Relaxed surfaces of TiCVN (P4/nmm)

Miller indices refer to the conventional cell with roughly a = 3.0 Å, c = 8.4 Å. A slab's termination, or an adsorbate's site, needn't be the most stable one. Unless it was free, the lattice is the bulk crystal's, which may come from another functional.

A (001) slab (4 C, 4 N, 4 Ti and 4 V atoms), relaxed in r2SCAN:
16
Lattice="2.9601 0 0 0 5.9228 0 0 0 21.0515" pbc="T T F"
N 2.22 2.22 7.329
N 2.22 5.181 7.329
Ti 0.74 0.739 7.494
Ti 0.74 3.7 7.494
C 0.74 0.739 9.468
C 0.74 3.7 9.468
V 2.22 2.22 9.567
V 2.22 5.181 9.567
V 0.74 0.74 11.484
V 0.74 3.701 11.484
C 2.22 2.22 11.583
C 2.22 5.182 11.583
Ti 2.22 2.221 13.557
Ti 2.22 5.182 13.557
N 0.74 0.74 13.723
N 0.74 3.701 13.723

A (001) slab with H added as an adsorbate (12 C, 1 H, 12 N, 12 Ti and 12 V atoms), relaxed in r2SCAN with the first 24 atoms held:
49
Lattice="2.9601 5.9228 0 -5.9202 5.9228 0 0 0 21.0515" pbc="T T F"
N -0.74 2.22 6.078
N -3.7 5.181 6.078
N -0.74 5.181 6.078
N 2.22 5.181 6.078
N -3.7 8.143 6.078
N -0.74 8.143 6.078
Ti -2.22 3.7 6.244
Ti 0.74 3.7 6.244
Ti -5.18 6.661 6.244
Ti -2.22 6.661 6.244
Ti 0.74 6.661 6.244
Ti -2.22 9.623 6.244
C -2.22 3.7 8.218
C 0.74 3.7 8.218
C -5.18 6.662 8.218
C -2.22 6.662 8.218
C 0.74 6.662 8.218
C -2.22 9.623 8.218
V -0.74 2.219 8.317
V -3.7 5.181 8.317
V -0.74 5.181 8.317
V 2.22 5.181 8.317
V -3.7 8.142 8.317
V -0.74 8.142 8.317
V -2.231 3.695 10.237
V 0.775 6.606 10.247
V -2.209 6.667 10.238
V -2.255 9.678 10.247
C -0.735 2.223 10.327
V 0.79 3.756 10.251
C -3.695 5.186 10.339
C -0.745 5.176 10.339
C 2.22 5.181 10.34
V -5.231 6.606 10.251
C -3.705 8.138 10.327
C -0.74 8.142 10.32
Ti -0.74 2.22 12.3
Ti -3.7 5.18 12.316
Ti -0.741 5.182 12.316
Ti -3.7 8.142 12.3
Ti -0.74 8.142 12.292
N 0.731 3.69 12.445
N -5.172 6.671 12.445
N 0.73 6.671 12.445
N -2.21 9.613 12.445
N -2.221 3.699 12.465
Ti 2.22 5.181 12.511
N -2.22 6.662 12.466
H 2.22 5.181 14.276

A (001) slab with H added as an adsorbate (12 C, 1 H, 12 N, 12 Ti and 12 V atoms), relaxed in r2SCAN with the first 24 atoms held:
49
Lattice="2.9601 5.9228 0 -5.9202 5.9228 0 0 0 21.0515" pbc="T T F"
N -0.74 2.22 6.078
N -3.7 5.181 6.078
N -0.74 5.181 6.078
N 2.22 5.181 6.078
N -3.7 8.143 6.078
N -0.74 8.143 6.078
Ti -2.22 3.7 6.244
Ti 0.74 3.7 6.244
Ti -5.18 6.661 6.244
Ti -2.22 6.661 6.244
Ti 0.74 6.661 6.244
Ti -2.22 9.623 6.244
C -2.22 3.7 8.218
C 0.74 3.7 8.218
C -5.18 6.662 8.218
C -2.22 6.662 8.218
C 0.74 6.662 8.218
C -2.22 9.623 8.218
V -0.74 2.219 8.317
V -3.7 5.181 8.317
V -0.74 5.181 8.317
V 2.22 5.181 8.317
V -3.7 8.142 8.317
V -0.74 8.142 8.317
V -5.18 6.662 10.128
V -2.22 3.7 10.238
V 0.752 3.686 10.247
V -2.256 6.654 10.233
V 0.776 6.67 10.233
V -2.231 9.637 10.247
C -0.735 5.19 10.332
C -0.745 8.134 10.332
C -0.728 2.221 10.356
C -3.712 5.179 10.356
C 2.226 5.189 10.357
C -3.706 8.135 10.357
Ti -0.774 2.264 12.338
Ti -3.666 5.136 12.337
Ti -0.737 5.203 12.302
Ti 2.183 5.164 12.336
Ti -0.743 8.12 12.302
Ti -3.663 8.159 12.336
N -2.22 3.701 12.484
N 0.75 3.715 12.492
N -2.221 6.656 12.487
N 0.741 6.667 12.487
N -2.23 9.609 12.492
N -5.18 6.661 12.97
H -5.18 6.661 14.001
